Relaxed surfaces of SbSn4 (R-3m)

Miller indices refer to the conventional cell with roughly a = 4.3 Å, c = 26.6 Å. A slab's termination, or an adsorbate's site, needn't be the most stable one. Unless it was free, the lattice is the bulk crystal's, which may come from another functional.

A (01-15) slab (5 Sb and 20 Sn atoms), relaxed in r2SCAN:
25
Lattice="4.3354 0 0 2.1677 10.8693 0 0 0 26.6702" pbc="T T F"
Sn 2.162 2.219 7.048
Sb 4.334 8.674 7.003
Sn 4.332 4.217 7.316
Sn 2.168 6.442 7.34
Sn 2.168 10.745 7.384
Sn 4.336 8.775 9.938
Sn 2.166 2.202 10.013
Sn 4.33 4.458 10.3
Sb 2.164 6.597 10.307
Sn 4.331 0.157 10.369
Sn 2.167 2.197 13.301
Sb 4.335 4.385 13.335
Sn 2.167 10.839 13.273
Sn 2.168 6.573 13.37
Sn 4.336 8.8 13.397
Sn 4.34 8.613 16.302
Sb 2.171 2.173 16.363
Sn 4.341 4.312 16.371
Sn 2.17 6.567 16.658
Sn 2.167 10.863 16.732
Sn 2.167 2.328 19.331
Sn 4.335 8.894 19.286
Sn 4.339 4.553 19.355
Sn 2.173 6.55 19.623
Sb 4.337 0.095 19.667

A (01-18) slab (6 Sb and 24 Sn atoms), relaxed in r2SCAN with the first 12 atoms held:
30
Lattice="4.3354 0 0 0 13.3876 0 0 0 28.6485" pbc="T T F"
Sn 2.168 2.824 11.539
Sn 0 5.018 12.125
Sb 2.168 7.12 12.607
Sn 0 9.221 13.09
Sn 2.168 11.415 13.676
Sn 0 0.016 14.031
Sn 2.168 2.21 14.617
Sb 0 4.312 15.1
Sn 2.168 6.414 15.582
Sn 0 8.607 16.169
Sn 2.168 10.596 16.524
Sn 0 12.79 17.11
Sn 0 10.83 7.236
Sb 2.168 12.812 7.559
Sn 0 1.535 8.342
Sn 2.168 3.702 8.683
Sn 0 5.613 9.151
Sn 2.168 7.787 9.708
Sb 0 9.893 10.065
Sn 2.168 12.081 10.437
Sn 0 0.79 11.229
Sb 2.168 1.499 17.567
Sn 0 3.662 18.125
Sn 2.168 5.799 18.746
Sn 0 7.808 18.982
Sn 2.168 10.09 19.433
Sb 0 12.029 20.026
Sn 2.168 0.858 20.492
Sn 0 2.882 21.027
Sn 2.168 4.74 21.504

A (01-12) slab (4 Sb and 16 Sn atoms), relaxed in r2SCAN with the first 8 atoms held:
20
Lattice="4.3354 0 0 0 9.2331 0 0 0 28.0449" pbc="T T F"
Sb 0 7.197 11.483
Sn 2.168 5.168 12.211
Sn 0 3.005 12.902
Sn 2.168 1.139 13.677
Sn 0 8.209 14.368
Sb 2.168 6.18 15.097
Sn 0 4.15 15.825
Sn 2.168 1.987 16.516
Sn 0 0.89 7.378
Sb 2.168 8.152 7.697
Sn 0 6.057 8.711
Sn 2.168 4.063 9.461
Sn 0 2.177 10.062
Sn 2.168 9.091 10.478
Sn 0 0.182 17.718
Sn 2.168 7.073 17.938
Sb 0 5.157 18.614
Sn 2.168 3.07 19.3
Sn 0 1.25 20.518
Sn 2.168 8.519 20.522

A (0 1 -1 11) slab (6 Sb and 24 Sn atoms), relaxed in r2SCAN with the first 12 atoms held:
30
Lattice="4.3354 0 0 2.1677 16.3862 0 0 0 27.6214" pbc="T T F"
Sn 4.335 11.62 11.683
Sb 2.168 4.383 12.009
Sn 2.168 13.532 12.336
Sn 4.335 6.387 12.806
Sn 4.335 15.611 13.249
Sn 2.168 8.466 13.719
Sb 4.335 1.229 14.046
Sn 4.335 10.378 14.372
Sn 2.168 3.233 14.842
Sn 2.168 12.457 15.285
Sn 4.335 5.312 15.755
Sb 4.335 14.461 16.082
Sn 4.332 8.837 7.308
Sb 2.164 10.71 7.991
Sn 4.334 12.775 8.951
Sn 2.165 5.492 9.262
Sn 2.165 14.837 9.648
Sb 4.334 7.387 9.901
Sn 2.166 0.257 10.431
Sn 2.165 9.625 10.744
Sn 4.333 2.335 11.342
Sn 2.169 7.255 16.381
Sn 4.336 9.356 17.147
Sn 0.005 0.019 17.378
Sn 2.173 2.275 17.771
Sb 2.168 11.233 17.982
Sn 4.343 4.116 18.405
Sn 4.335 13.31 18.819
Sn 2.17 0.562 20.146
Sn 2.169 15.005 20.135
